Relaxed structures: amorphous SiO2/HfO2 with an oxide layer of 50% Sr and 50% U

Each slab has the added oxide between SiO2 below and HfO2 above. Learned potentials melted, quenched and relaxed it. DFT then relaxed only its middle, for up to 12 steps.

A slab (Hf24O112Si24Sr4U4), relaxed in r2SCAN:
168
Lattice="10.5 0 0 0 10.5 0 0 0 30" pbc="T T F"
O 7.251 0.693 5.327
O 4.544 0.043 5.411
O 0.292 7.362 5.358
O 9.718 9.804 5.443
O 1.915 9.595 5.482
O 3.735 7.748 5.552
O 5.562 2.706 5.801
O 0.119 4.393 5.775
Si 0.486 8.895 5.927
Si 3.477 9.357 5.933
Si 5.759 1.071 5.964
Si 8.717 0.44 6.059
O 9.642 1.796 6.057
O 4.323 5.068 6.057
Si 0.344 5.976 6.254
Si 3.5 6.407 6.514
Si 5.507 4.121 6.673
O 1.92 6.02 6.732
Si 10.071 3.192 6.769
O 6.832 5.11 6.804
O 9.479 6.137 7.184
O 8.721 3.647 7.534
O 8.28 10.356 7.53
O 5.866 0.78 7.56
O 0.529 8.757 7.561
O 3.595 9.379 7.561
Si 8.234 5.179 7.671
O 4.152 6.838 7.941
O 6.113 8.684 7.947
O 0.654 3.058 7.986
O 5.189 3.599 8.181
Si 6.819 10.139 8.213
Si 4.563 8.34 8.365
O 0.574 0.648 8.557
O 2.95 2.321 8.869
Si 0.458 9.596 8.933
Si 1.355 2.04 8.99
O 7.971 5.582 9.191
Si 4.251 3.144 9.468
O 7.133 10.462 9.749
O 9.612 9.404 9.846
O 4.239 8.407 9.94
O 1.63 9.122 9.941
O 3.727 4.379 10.416
O 0.898 2.266 10.52
O 3.582 0.275 10.578
O 5.04 2.242 10.585
O 9.125 3.606 10.588
Si 8.447 10.225 10.64
Si 8.383 5.064 10.662
Si 3.076 9.255 10.686
O 9.202 1.044 11.264
Si 9.999 2.488 11.327
O 9.492 6.056 11.32
O 7.006 4.995 11.488
Si 4.576 1.055 11.614
O 8.031 9.319 11.91
Si 3.709 4.63 12.037
O 5.903 0.26 12.082
O 2.781 8.971 12.226
O 3.936 6.236 12.284
Sr 0.334 9.831 12.569
O 2.288 4.147 12.665
O 0.072 2.723 12.834
O 5.631 8.291 12.755
O 4.827 3.847 12.911
Si 9.651 6.373 12.918
Si 6.691 9.559 12.868
O 3.722 1.129 13.026
O 7.976 3.148 13.128
O 10.339 7.754 13.267
Si 4.707 7.127 13.398
O 8.18 6.215 13.546
Si 0.981 3.865 13.602
U 6.857 4.524 13.555
O 0.173 5.273 13.634
Hf 3.348 9.834 14.079
O 5.585 6.117 14.348
O 7.114 9.885 14.335
O 3.694 7.794 14.488
O 1.558 9.79 14.595
O 1.416 3.41 15.089
Sr 3.938 2.622 15.159
O 6.356 3.267 15.247
Sr 1.194 7.294 15.21
O 8.507 4.684 15.506
O 4.046 10.493 15.852
O 3.532 5.028 16.108
Sr 7.682 9.443 16.518
U 7.853 3.511 16.737
U 4.73 6.359 16.677
O 5.519 8.154 16.729
O 0.304 5.563 16.772
O 9.647 7.923 16.919
O 9.806 2.789 16.95
O 6.343 5.278 17.05
Hf 1.103 3.591 17.224
O 2.833 7.569 17.191
O 7.083 1.82 17.379
O 2.818 2.505 17.393
Hf 3.71 9.451 17.515
U 9.964 6.576 18.29
O 8.621 4.897 18.562
O 2.169 10.274 18.61
O 4.221 5.483 18.84
O 4.738 0.187 18.872
O 1.393 5.21 18.875
O 7.663 10.123 18.876
O 4.384 8.126 18.994
Hf 3.063 1.685 19.219
O 1.027 2.632 19.214
Hf 6.579 1.306 19.315
O 0.951 7.859 19.325
O 5.03 2.691 19.391
Hf 2.798 6.889 19.414
O 8.8 7.469 19.633
O 7.862 2.616 20.07
Hf 4.588 4.345 20.443
Hf 8.146 4.448 20.502
Hf 8.063 9.162 20.548
Hf 1.352 9.548 20.47
Hf 1.28 4.089 20.558
Hf 4.768 9.268 20.614
O 3.002 3.035 20.756
O 2.904 8.239 20.948
O 6.373 8.188 20.864
O 9.96 10.151 20.928
O 2.909 0.335 20.997
O 9.995 5.137 20.984
O 6.38 5.192 20.974
O 2.86 5.521 21.027
O 6.382 0.259 21.061
O 1.176 4.231 22.686
O 4.675 4.229 22.684
O 8.172 4.231 22.687
O 1.177 9.482 22.683
O 4.674 9.478 22.685
O 8.173 9.481 22.682
O 1.176 1.508 22.879
O 4.674 1.505 22.879
O 8.174 1.507 22.878
O 1.174 6.756 22.877
O 4.674 6.753 22.879
O 8.174 6.756 22.878
Hf 2.924 0.391 23.17
Hf 6.424 0.39 23.169
Hf 9.924 0.393 23.166
Hf 2.923 5.64 23.167
Hf 6.423 5.64 23.17
Hf 9.923 5.641 23.17
Hf 1.176 2.976 24.27
Hf 4.675 2.975 24.268
Hf 8.175 2.976 24.269
Hf 1.175 8.226 24.266
Hf 4.675 8.224 24.268
Hf 8.175 8.226 24.265
O 2.925 4.267 24.64
O 6.422 4.267 24.642
O 9.924 4.269 24.642
O 2.924 9.517 24.642
O 6.425 9.517 24.641
O 9.924 9.519 24.635
O 2.924 1.826 24.696
O 6.425 1.826 24.695
O 9.924 1.828 24.694
O 2.923 7.076 24.692
O 6.425 7.076 24.695
O 9.924 7.079 24.693

A slab (Hf24O112Si24Sr4U4), relaxed in r2SCAN:
168
Lattice="10.5 0 0 0 10.5 0 0 0 30" pbc="T T F"
O 6.674 5.241 5.348
O 9.338 4.465 5.489
O 5.724 2.921 5.592
O 8.583 6.984 5.578
O 5.652 0.36 5.722
O 3.814 4.537 5.803
O 0.122 8.522 5.82
O 7.84 9.416 5.816
O 0.932 2.723 5.865
Si 5.435 4.437 6.047
Si 8.158 5.497 5.978
O 5.369 8.294 5.968
O 1.144 0.239 6.063
O 3.397 1.702 6.155
O 3.029 6.829 6.184
Si 9.041 8.372 6.234
Si 5.002 1.686 6.338
Si 0.051 3.935 6.443
Si 6.322 9.556 6.382
Si 1.845 1.586 6.565
O 1.177 5.092 6.665
O 2.973 9.179 6.709
Si 1.333 9.261 6.667
Si 2.759 5.348 6.766
Si 4.019 7.942 6.8
O 5.596 4.886 7.609
O 8.157 5.403 7.605
O 9.838 3.473 7.837
O 5.412 1.902 7.884
O 8.956 8.503 7.856
O 6.14 9.698 8
O 1.737 1.59 8.185
O 4.577 7.365 8.237
O 0.969 8.95 8.223
O 3.217 5.222 8.349
Si 8.679 4.283 8.656
Si 4.744 5.787 8.662
O 9.903 0.354 8.918
Si 9.995 9.21 8.868
O 7.448 3.324 9.114
Si 6.227 2.26 9.289
Si 0.773 1.255 9.458
Si 6.186 9.9 9.565
O 6.893 0.843 9.788
O 0.552 2.762 10.147
O 9.249 4.793 10.059
O 5.5 5.978 10.066
O 6.847 8.515 10.104
O 9.954 8.207 10.163
O 4.771 9.96 10.35
O 1.503 0.278 10.526
O 5.289 2.884 10.482
O 0.979 5.701 10.548
Si 0.175 4.261 10.73
Si 6.19 7.237 10.863
Si 0.363 7.176 11.098
O 1.61 8.147 11.454
O 7.498 6.644 11.585
Si 1.684 9.759 11.837
O 5.05 7.823 11.902
Si 4.701 9.474 11.911
Si 5.493 3.148 12.123
O 10.232 3.986 12.245
O 6.237 4.58 12.427
O 9.953 6.761 12.382
O 3.223 9.821 12.374
O 6.591 2.046 12.57
U 8.335 5.183 12.738
O 5.89 10.073 12.799
O 0.614 10.174 12.919
O 4.128 3.116 12.993
O 8.368 0.318 13.543
Si 6.831 0.732 13.51
Sr 10.316 1.864 13.63
O 8.371 3.837 13.973
Sr 9.431 8.672 14.008
Sr 4.977 6.41 14.268
O 7.743 6.488 14.29
O 3.621 0.761 14.62
Hf 3.591 2.755 14.943
O 6.282 1.036 15.011
O 0.483 6.052 15.247
O 4.705 8.778 15.155
O 1.744 3.263 15.274
O 4.843 4.155 15.635
O 0.668 8.857 15.706
O 9.714 2.346 15.966
Si 7.813 6.385 15.985
U 4.639 10.395 16.108
O 3.252 6.264 16.164
O 8.417 7.856 16.342
O 8.688 5.099 16.378
O 6.244 6.268 16.36
Sr 7.189 2.945 16.539
U 1.396 7.056 16.536
O 2.366 0.705 16.907
O 4.537 1.827 16.868
U 0.107 3.767 16.884
O 6.288 9.768 17.306
Hf 4.715 5.239 17.381
O 2.633 8.616 17.425
Hf 0.951 9.979 17.432
O 0.93 5.341 17.823
Hf 7.947 8.987 18.004
O 9.524 10.387 17.985
O 1.244 2.677 18.161
O 0.2 7.951 18.212
O 9.081 3.419 18.318
O 6.192 4.326 18.308
Hf 3.042 1.788 18.535
O 3.777 3.709 18.591
O 4.766 6.991 18.648
O 4.243 0.001 18.849
O 7.584 7.498 19.18
Hf 3.599 8.493 19.219
O 1.323 0.136 19.34
O 7.691 10.23 19.74
Hf 9.885 0.181 20.027
O 6.859 2.263 20.047
Hf 5.346 3.696 20.095
Hf 0.252 7.117 20.128
O 2.15 7.542 20.059
Hf 5.869 0.378 20.214
Hf 8.561 3.716 20.167
Hf 6.112 6.783 20.304
O 4.332 1.896 20.561
O 7.079 5.036 20.559
O 9.787 5.375 20.608
O 9.551 1.985 20.722
O 4.557 5.445 20.733
O 5.033 8.822 20.655
O 9.825 8.79 20.712
O 0.527 0.135 22.346
O 5.776 0.126 22.341
O 0.521 3.644 22.343
O 5.77 3.63 22.336
O 5.777 7.125 22.344
O 0.529 7.149 22.353
O 3.246 0.133 22.538
O 8.497 0.134 22.542
O 3.241 3.633 22.529
O 8.493 3.639 22.536
O 3.247 7.136 22.541
O 8.499 7.138 22.548
Hf 4.357 1.884 22.818
Hf 9.607 1.888 22.823
Hf 4.361 5.382 22.82
Hf 9.611 5.388 22.832
Hf 4.362 8.883 22.825
Hf 9.615 8.888 22.837
Hf 1.773 0.137 23.931
Hf 7.023 0.131 23.929
Hf 1.773 3.636 23.926
Hf 7.019 3.632 23.924
Hf 1.779 7.138 23.936
Hf 7.024 7.13 23.933
O 0.473 1.895 24.297
O 2.917 1.887 24.348
O 5.722 1.883 24.295
O 8.164 1.884 24.348
O 0.48 5.392 24.306
O 2.923 5.382 24.347
O 5.726 5.375 24.298
O 0.479 8.896 24.317
O 5.727 8.879 24.302
O 8.169 5.381 24.357
O 2.922 8.888 24.353
O 8.169 8.884 24.359

A slab (Hf24O112Si24Sr4U4), relaxed in r2SCAN:
168
Lattice="10.5 0 0 0 10.5 0 0 0 30" pbc="T T F"
O 9.456 5.36 5.402
O 6.75 5.894 5.424
O 4.896 7.964 5.398
O 4.37 0.25 5.699
O 0.571 7.324 5.698
O 1.628 4.806 5.784
O 2.514 9.02 5.8
O 4.18 5.397 5.856
Si 5.356 6.507 6.017
O 3.513 2.834 6.143
Si 0.357 5.767 6.137
Si 4.083 9.208 6.122
O 6.089 2.103 6.165
Si 8.049 5.33 6.229
O 0.042 10.028 6.152
Si 1.043 8.726 6.359
Si 4.574 1.642 6.516
Si 3.06 4.377 6.457
O 7.927 3.803 6.737
O 8.487 1.21 6.934
Si 7.349 2.369 7.146
Si 9.803 0.37 7.356
O 8.207 6.273 7.549
O 5.62 6.753 7.6
O 4.476 9.098 7.703
O 0.142 5.611 7.758
O 1.114 8.47 7.951
O 4.504 1.344 8.121
O 0.369 1.413 8.061
O 2.906 4.525 8.08
Si 4.758 7.742 8.537
O 9.441 9.755 8.485
O 6.78 2.412 8.682
Si 9.351 6.058 8.663
O 3.315 7.041 8.703
Si 0.017 8.71 9.109
Si 2.958 5.597 9.314
Si 5.49 1.712 9.406
O 9.453 7.499 9.376
Si 0.499 1.743 9.648
O 0.895 3.304 9.687
O 9.445 5.056 9.94
O 5.355 8.161 9.922
O 1.567 5.698 10.158
O 1.564 0.841 10.34
O 4.557 2.762 10.282
Sr 3.415 9.923 10.301
O 5.781 0.497 10.38
O 9.469 1.685 10.364
O 4.145 5.401 10.389
Si 0.42 4.591 10.491
O 0.883 8.771 10.452
Sr 7.528 8.188 10.886
O 6.748 5.915 11.282
Si 5.223 5.729 11.558
Si 4.19 2.928 11.835
Si 9.207 1.129 11.859
O 9.287 10.026 11.891
O 0.418 4.256 12.09
O 2.613 2.792 12.189
O 4.892 4.301 12.456
O 4.756 7.086 12.461
O 7.686 1.38 12.585
O 9.797 7.588 12.636
U 0.564 8.866 12.623
O 5.997 9.534 12.645
O 2.14 9.773 12.613
O 4.993 1.763 12.696
O 10.4 1.823 12.788
Si 1.106 2.974 12.838
Si 6.2 0.673 12.949
Si 5.495 8.153 13.423
O 2.701 5.774 13.566
O 6.792 7.476 14.154
O 1.419 3.113 14.414
Sr 6.12 3.556 14.487
O 6.158 0.721 14.605
O 4.462 8.508 14.615
O 10.437 10.023 14.591
O 1.555 8.104 14.669
U 2.996 6.562 15.136
O 5.126 5.704 15.258
Si 6.525 6.548 15.501
O 7.671 5.399 15.634
Sr 8.619 0.944 15.679
Si 1.19 3.692 15.918
O 1.489 5.291 15.898
O 3.26 10.375 16.082
O 10.105 3.364 16.247
U 0.925 9.36 16.215
U 5.03 9.934 16.35
O 7.232 2.828 16.602
O 10.197 7.783 16.599
O 6.372 7.53 16.765
O 2.99 7.615 16.773
O 6.785 10 16.753
O 2.333 3.092 16.916
O 10.321 0.04 17.075
Hf 8.591 4.366 17.131
O 4.861 1.008 18.152
O 8.127 6.18 18.323
O 4.705 8.958 18.335
O 8.144 0.847 18.408
O 1.868 0.893 18.403
Hf 6.656 2.13 18.469
O 10.104 4.961 18.462
Hf 10.109 7.17 18.477
Hf 3.198 2.33 18.553
O 1.532 6.326 18.645
O 4.775 6.406 18.697
O 1.129 8.775 18.696
Hf 6.617 7.504 18.812
Hf 3.042 7.601 18.947
O 5.084 3.438 18.951
O 7.811 3.655 18.951
O 8.644 8.525 19.088
O 2.785 3.836 19.826
Hf 4.822 10.248 20.041
Hf 8.27 10.257 20.016
Hf 1.466 10.367 19.989
Hf 1.133 4.919 20.095
Hf 4.673 5.019 20.095
Hf 8.629 4.973 20.165
O 6.452 9.024 20.204
O 3.132 9.077 20.342
O 6.511 1.129 20.445
O 10.108 0.503 20.494
O 3.233 1.157 20.501
O 6.599 6.048 20.47
O 3.09 6.294 20.606
O 10.074 6.491 20.556
O 10.118 3.777 20.676
O 1.343 5.155 22.202
O 4.85 5.156 22.204
O 8.344 5.152 22.205
O 1.343 10.405 22.201
O 4.853 10.405 22.203
O 8.344 10.403 22.206
O 1.342 2.429 22.394
O 4.845 2.43 22.396
O 8.342 2.428 22.402
O 1.345 7.68 22.394
O 4.847 7.68 22.397
O 8.345 7.679 22.399
Hf 3.095 1.316 22.685
Hf 6.594 1.313 22.691
Hf 10.092 1.313 22.688
Hf 3.095 6.566 22.685
Hf 6.596 6.563 22.689
Hf 10.094 6.564 22.687
Hf 1.344 3.9 23.783
Hf 4.845 3.899 23.786
Hf 8.344 3.899 23.789
Hf 1.346 9.15 23.784
Hf 4.848 9.15 23.786
Hf 8.347 9.149 23.788
O 6.592 2.749 24.216
O 3.093 2.752 24.209
O 10.095 2.751 24.213
O 3.094 5.192 24.155
O 6.594 5.19 24.163
O 10.093 5.192 24.16
O 3.096 8.002 24.211
O 6.596 7.999 24.215
O 10.098 8.001 24.212
O 3.096 10.442 24.154
O 6.595 10.44 24.164
O 10.095 10.442 24.161

A slab (Hf24O112Si24Sr4U4), relaxed in r2SCAN:
168
Lattice="10.5 0 0 0 10.5 0 0 0 30" pbc="T T F"
O 3.771 7.743 5.323
O 9.585 5.311 5.426
O 9.465 2.635 5.549
O 9.933 0.17 5.601
O 1.26 6.575 5.6
O 5.697 9.625 5.604
O 1.648 9.165 5.701
O 7.476 1.032 5.964
Si 2.315 7.725 6.019
O 9.752 8.157 5.979
O 6.062 6.858 6.094
Si 5.131 8.196 6.11
Si 10.224 6.617 6.165
Si 9.016 1.282 6.317
O 4.958 1.707 6.3
Si 0.182 9.459 6.317
Si 6.038 0.501 6.426
Si 9.757 3.975 6.355
O 5.662 4.224 6.668
O 0.708 3.971 7.072
Si 4.71 3.021 7.238
O 3.136 3.356 7.266
Si 5.891 5.716 7.268
O 8.655 4.036 7.543
O 2.402 7.455 7.629
O 9.818 6.382 7.736
O 4.741 8.423 7.681
O 7.616 8.538 7.656
O 9.345 1.273 7.938
O 0.458 9.829 7.893
O 6.136 0.165 7.986
Si 1.774 3.389 8.137
O 4.539 5.926 8.16
O 7.151 5.95 8.257
Si 8.667 5.42 8.377
Si 3.788 7.325 8.436
Si 6.464 9.162 8.424
O 1.317 1.88 8.568
Si 0.189 0.711 8.726
O 5.104 2.772 8.783
O 1.874 4.422 9.379
O 3.61 7.737 9.944
O 9.147 5.264 9.961
O 6.208 8.803 9.987
O 0.049 0.366 10.304
O 8.66 7.698 10.296
Si 5.077 3.082 10.376
O 0.793 7.009 10.62
Si 9.771 6.603 10.72
O 5.88 4.374 10.797
O 3.509 3.145 10.915
Si 2.353 4.261 10.917
Si 7.531 8.665 10.9
O 8.155 10.149 10.994
O 5.717 1.753 11.124
Si 9.663 10.362 11.55
O 2.939 5.629 11.631
O 0.999 3.924 11.76
U 2.59 7.614 11.78
O 2.27 9.369 11.803
Sr 7.616 4.593 12.197
O 9.442 6.253 12.335
O 10.031 8.976 12.347
O 7.154 8.073 12.399
O 9.582 0.97 12.7
Si 5.857 1.384 12.683
O 4.51 7.939 12.739
O 6.009 10.287 12.905
O 7.277 2.154 13.24
Si 0.77 3.501 13.31
Si 5.82 8.701 13.264
O 1.498 2.119 13.544
O 4.649 1.89 13.581
O 9.611 3.359 13.566
Si 8.832 1.906 13.745
O 1.358 7.248 13.818
U 9.45 7.636 13.889
O 1.362 4.658 14.284
Hf 2.994 1.33 14.591
O 8.251 6.286 14.825
O 6.137 8.503 14.81
O 2.978 9.987 14.803
Si 1.493 6.102 15.002
O 9.657 9.003 15.09
O 8.83 1.366 15.263
O 0.091 6.456 15.794
O 2.72 6.427 16.013
O 1.334 1.556 16.206
O 4.051 1.999 16.24
Sr 6.776 10.365 16.192
Sr 1.664 9.004 16.434
Sr 5.781 6.875 16.523
Hf 8.956 5.476 16.706
O 9.815 3.759 16.783
O 2.163 4.019 16.826
O 7.089 4.704 16.77
Hf 9.873 1.807 17
O 7.656 8.394 17.226
U 2.68 2.377 17.675
O 4.541 4.448 17.845
O 10.245 10.207 17.813
O 7.984 1.987 17.98
Hf 6.188 3.417 17.996
Hf 2.803 5.614 18.027
O 5.201 10.104 18.034
O 2.652 0.364 18.245
O 1.305 6.872 18.465
O 4.277 6.991 18.469
O 8.693 6.224 18.559
Hf 8.873 8.94 18.644
O 0.659 2.017 18.717
O 4.737 2.044 18.834
O 2.16 4.068 19.397
O 7.969 10.378 19.437
Hf 1.089 0.014 19.716
U 4.652 0.234 19.737
O 7.03 3.73 19.718
Hf 8.117 1.794 20.138
O 10.35 8.909 20.104
O 2.461 9.06 20.141
O 9.492 3.635 20.309
Hf 8.287 5.327 20.285
Hf 4.71 7.202 20.381
Hf 1.164 7.415 20.365
O 5.409 9.052 20.375
Hf 0.884 3.02 20.514
O 2.452 1.28 20.705
O 6.304 1.165 20.832
O 10.055 1.153 20.812
O 6.425 6.239 20.769
O 9.989 6.239 20.908
O 2.914 6.374 20.856
O 1.105 2.399 22.5
O 4.61 2.398 22.494
O 8.109 2.399 22.497
O 1.11 7.65 22.51
O 4.612 7.651 22.51
O 8.113 7.653 22.511
O 1.111 5.124 22.698
O 4.611 5.124 22.693
O 8.11 5.126 22.698
O 1.109 10.372 22.697
O 4.609 10.371 22.696
O 8.109 10.371 22.704
Hf 2.859 0.988 22.98
Hf 6.359 0.987 22.982
Hf 9.858 0.989 22.986
Hf 2.861 6.241 22.991
Hf 6.36 6.242 22.99
Hf 9.861 6.242 22.992
Hf 1.109 3.652 24.084
Hf 4.609 3.651 24.078
Hf 8.108 3.651 24.082
Hf 1.109 8.906 24.093
Hf 4.609 8.905 24.093
Hf 8.109 8.903 24.096
O 2.86 2.359 24.449
O 6.358 2.357 24.451
O 9.856 2.359 24.457
O 2.861 4.8 24.511
O 6.357 4.798 24.511
O 9.859 4.799 24.512
O 2.859 7.612 24.464
O 6.361 7.609 24.466
O 9.862 7.611 24.467
O 2.859 10.055 24.514
O 6.356 10.052 24.518
O 9.86 10.054 24.518

A slab (Hf24O112Si24Sr4U4), relaxed in r2SCAN:
168
Lattice="10.5 0 0 0 10.5 0 0 0 30" pbc="T T F"
O 0.125 0.099 5.322
O 0.422 7.996 5.379
O 2.744 9.601 5.529
O 8.546 9.056 5.625
O 8.246 1.367 5.746
Si 1.164 9.407 5.787
O 7.656 3.997 5.93
O 8.871 6.288 5.889
Si 9.131 0.048 6.028
Si 9.46 7.758 6.109
O 4.395 0.877 6.478
O 6.388 6.367 6.466
O 4.925 8.612 6.543
Si 7.792 2.586 6.736
Si 7.702 5.45 6.665
Si 3.871 9.848 6.713
O 3.899 6.18 7.186
Si 5.206 7.167 7.226
O 3.931 3.467 7.29
O 6.352 2.299 7.389
O 1.158 9.436 7.399
Si 4.771 2.083 7.522
O 9.624 7.905 7.745
O 9.299 10.493 7.658
O 8.867 2.793 7.947
Si 3.706 4.853 8.122
Si 10.282 9.322 8.205
O 7.91 5.144 8.27
O 3.472 9.816 8.301
O 2.251 5.004 8.82
O 5.641 7.363 8.791
O 4.45 1.598 9.035
Si 8.786 3.986 9.058
O 10.274 4.5 9.383
O 4.739 5.001 9.421
Si 4.13 0.059 9.612
O 0.08 9.476 9.737
O 5.642 9.985 9.926
Si 1.246 4.615 10.006
Si 4.949 6.546 10.044
O 8.082 3.598 10.457
O 8.215 10.321 10.532
O 3.493 7.074 10.567
O 1.708 3.18 10.7
Si 9.805 10.344 10.836
O 10.319 1.371 10.858
O 3.348 0.279 10.972
O 1.35 5.722 11.148
Si 6.717 10.126 11.118
O 5.824 6.6 11.382
Sr 4.123 2.596 11.553
Si 0.667 2.416 11.757
Si 2.587 6.539 11.852
O 6.337 0.947 12.049
Si 8.567 3.916 11.991
O 6.734 8.851 12.085
O 10.325 9.577 12.14
O 10.134 3.586 12.208
O 8.354 5.513 12.208
O 3.534 5.418 12.672
Si 5.79 7.649 12.674
O 1.913 7.588 12.806
O 7.744 2.904 12.95
O 1.456 1.812 13
Si 7.32 1.37 13.328
Sr 2.605 9.826 13.253
O 8.511 0.253 13.353
O 4.515 8.191 13.411
Si 8.209 6.452 13.539
Si 9.526 9.474 13.542
O 8.99 7.903 13.566
O 6.663 6.816 13.797
O 3.721 3.062 13.865
Si 3.421 4.631 14.127
O 1.842 4.626 14.565
O 0.202 9.558 14.624
O 6.576 1.368 14.728
O 8.877 5.505 14.651
Sr 0.646 6.819 14.685
Hf 1.75 2.57 15.024
O 4.366 5.151 15.379
O 2.101 0.616 15.56
O 10.496 2.098 15.786
O 4.279 10.043 15.851
O 8.557 10.328 15.951
O 8.167 3.268 16.097
Sr 4.614 7.626 16.119
O 2.265 7.202 16.347
Hf 0.249 0.234 16.39
O 7.996 7.033 16.495
O 2.84 2.997 16.71
U 7.237 1.534 16.784
U 8.459 5.133 16.763
O 10.426 5.606 16.873
O 5.273 2.268 16.968
O 10.213 8.719 17.123
Hf 4.428 4.102 17.161
U 3.72 0.462 17.356
O 6.333 10.488 17.448
U 8.343 8.911 17.541
O 6.478 4.915 17.561
Hf 1.539 6.327 17.882
O 1.333 0.513 18.101
O 3.363 5.505 18.233
O 8.92 0.393 18.289
O 6.652 8.232 18.289
O 3.721 9.056 18.281
O 7.395 2.388 18.647
O 8.797 4.749 18.914
O 3.546 1.201 19.056
O 1.367 7.819 19.208
O 1.206 4.689 19.336
O 4.894 3.917 19.441
O 8.897 8.013 19.425
Hf 6.854 4.255 19.656
Hf 1.455 1.041 20.036
Hf 3.289 8.206 20.098
Hf 8.666 1.103 20.219
O 10.307 2.343 20.16
Hf 3.101 4.538 20.203
O 5.083 7.541 20.16
Hf 6.925 7.979 20.307
Hf 10.056 4.456 20.47
O 10.299 10.284 20.511
Hf 10.481 8.209 20.631
O 2.33 2.795 20.834
O 7.301 6.039 20.753
O 2.311 9.801 20.844
O 7.479 9.91 20.813
O 7.776 2.957 20.901
O 2.694 6.368 20.879
O 10.346 6.299 21.024
O 3.714 1.075 22.46
O 8.966 1.076 22.472
O 3.714 4.582 22.465
O 8.965 4.578 22.473
O 3.713 8.074 22.462
O 8.966 8.073 22.472
O 1.187 1.075 22.658
O 6.438 1.076 22.662
O 1.184 4.578 22.653
O 6.439 4.576 22.662
O 1.184 8.072 22.659
O 6.438 8.076 22.665
Hf 2.303 2.827 22.94
Hf 2.304 6.326 22.945
Hf 2.302 9.824 22.942
Hf 7.556 2.826 22.953
Hf 7.556 6.328 22.956
Hf 7.554 9.826 22.954
Hf 4.964 1.075 24.047
Hf 4.968 4.576 24.05
Hf 10.221 1.074 24.053
Hf 10.222 4.575 24.054
Hf 4.963 8.075 24.051
Hf 10.219 8.073 24.056
O 3.671 2.827 24.414
O 8.926 2.826 24.427
O 3.67 6.334 24.423
O 8.923 6.331 24.433
O 3.671 9.827 24.415
O 8.927 9.827 24.426
O 0.868 2.828 24.469
O 6.112 2.826 24.474
O 0.868 6.321 24.476
O 6.112 6.324 24.478
O 0.869 9.822 24.475
O 6.113 9.826 24.478
